Relaxed surfaces of RhGa (Pm-3m)

Miller indices refer to the conventional cell with roughly a = 3.0 Å. A slab's termination, or an adsorbate's site, needn't be the most stable one. Unless it was free, the lattice is the bulk crystal's, which may come from another functional.

A (320) slab (30 Ga and 30 Rh atoms), relaxed in r2SCAN:
60
Lattice="6.0057 0 0 0 10.8269 0 0 0 26.8326" pbc="T T F"
Ga 1.501 10.714 7.333
Rh 0.003 1.824 7.794
Rh 3 1.824 7.794
Ga 1.501 3.839 7.842
Ga 4.504 3.863 7.912
Rh 0.006 5.799 8.561
Rh 2.996 5.799 8.561
Ga 1.501 7.841 8.642
Ga 4.504 7.868 8.62
Rh 0.01 9.858 9.22
Rh 2.993 9.858 9.22
Ga 4.504 1.112 9.598
Ga 1.501 1.256 9.709
Rh 3.015 3.315 10.203
Rh 5.993 3.315 10.203
Ga 1.501 5.385 10.514
Ga 4.504 5.41 10.519
Rh 0.001 7.486 10.983
Rh 3.002 7.486 10.983
Ga 1.501 9.549 11.266
Ga 4.504 9.541 11.289
Rh 3.009 0.788 11.752
Rh 6 0.788 11.752
Ga 1.501 2.902 12.175
Ga 4.504 2.888 12.169
Rh 3.004 5.005 12.613
Rh 6.004 5.005 12.613
Ga 1.501 7.091 13.003
Ga 4.504 7.091 13.011
Rh 0 9.161 13.416
Rh 3.003 9.161 13.416
Ga 1.501 0.404 13.822
Ga 4.504 0.405 13.83
Rh 0.002 2.49 14.219
Rh 3.001 2.49 14.219
Ga 1.501 4.608 14.664
Ga 4.504 4.594 14.658
Rh 0.006 6.707 15.08
Rh 2.997 6.707 15.08
Ga 1.501 8.782 15.543
Ga 4.504 8.773 15.567
Rh 3.004 0.01 15.85
Rh 6.005 0.01 15.85
Ga 1.501 2.086 16.314
Ga 4.504 2.11 16.319
Rh 0.012 4.181 16.63
Rh 2.99 4.181 16.63
Ga 4.504 6.24 17.124
Ga 1.501 6.383 17.235
Rh 3.012 8.464 17.613
Rh 5.996 8.464 17.613
Ga 1.501 10.454 18.213
Ga 4.504 10.482 18.19
Rh 3.009 1.697 18.272
Rh 5.999 1.697 18.272
Ga 1.501 3.633 18.921
Ga 4.504 3.657 18.991
Rh 3.006 5.672 19.038
Rh 6.003 5.672 19.038
Ga 4.504 7.608 19.5

A (320) slab (15 Ga and 15 Rh atoms), relaxed in r2SCAN with the first 12 atoms held:
30
Lattice="3.0029 0 0 0 10.8269 0 0 0 26.4162" pbc="T T F"
Rh 0 7.496 10.918
Ga 1.501 9.578 11.334
Rh 0 0.833 11.751
Ga 1.501 2.915 12.167
Rh 0 4.997 12.583
Ga 1.501 7.079 13
Rh 0 9.161 13.416
Ga 1.501 0.416 13.833
Rh 0 2.499 14.249
Ga 1.501 4.581 14.666
Rh 0 6.663 15.082
Ga 1.501 8.745 15.498
Ga 1.501 10.719 7.275
Rh 0 1.796 7.758
Ga 1.501 3.872 7.787
Rh 0 5.784 8.525
Ga 1.501 7.817 8.629
Rh 0 9.875 9.206
Ga 1.501 1.264 9.704
Rh 0 3.322 10.172
Ga 1.501 5.406 10.49
Rh 0 0.009 15.827
Ga 1.501 2.085 16.331
Rh 0 4.173 16.655
Ga 1.501 6.357 17.29
Rh 0 8.44 17.487
Ga 1.501 10.377 18.182
Rh 0 1.616 18.267
Ga 1.501 3.55 18.947
Rh 0 5.52 19.058
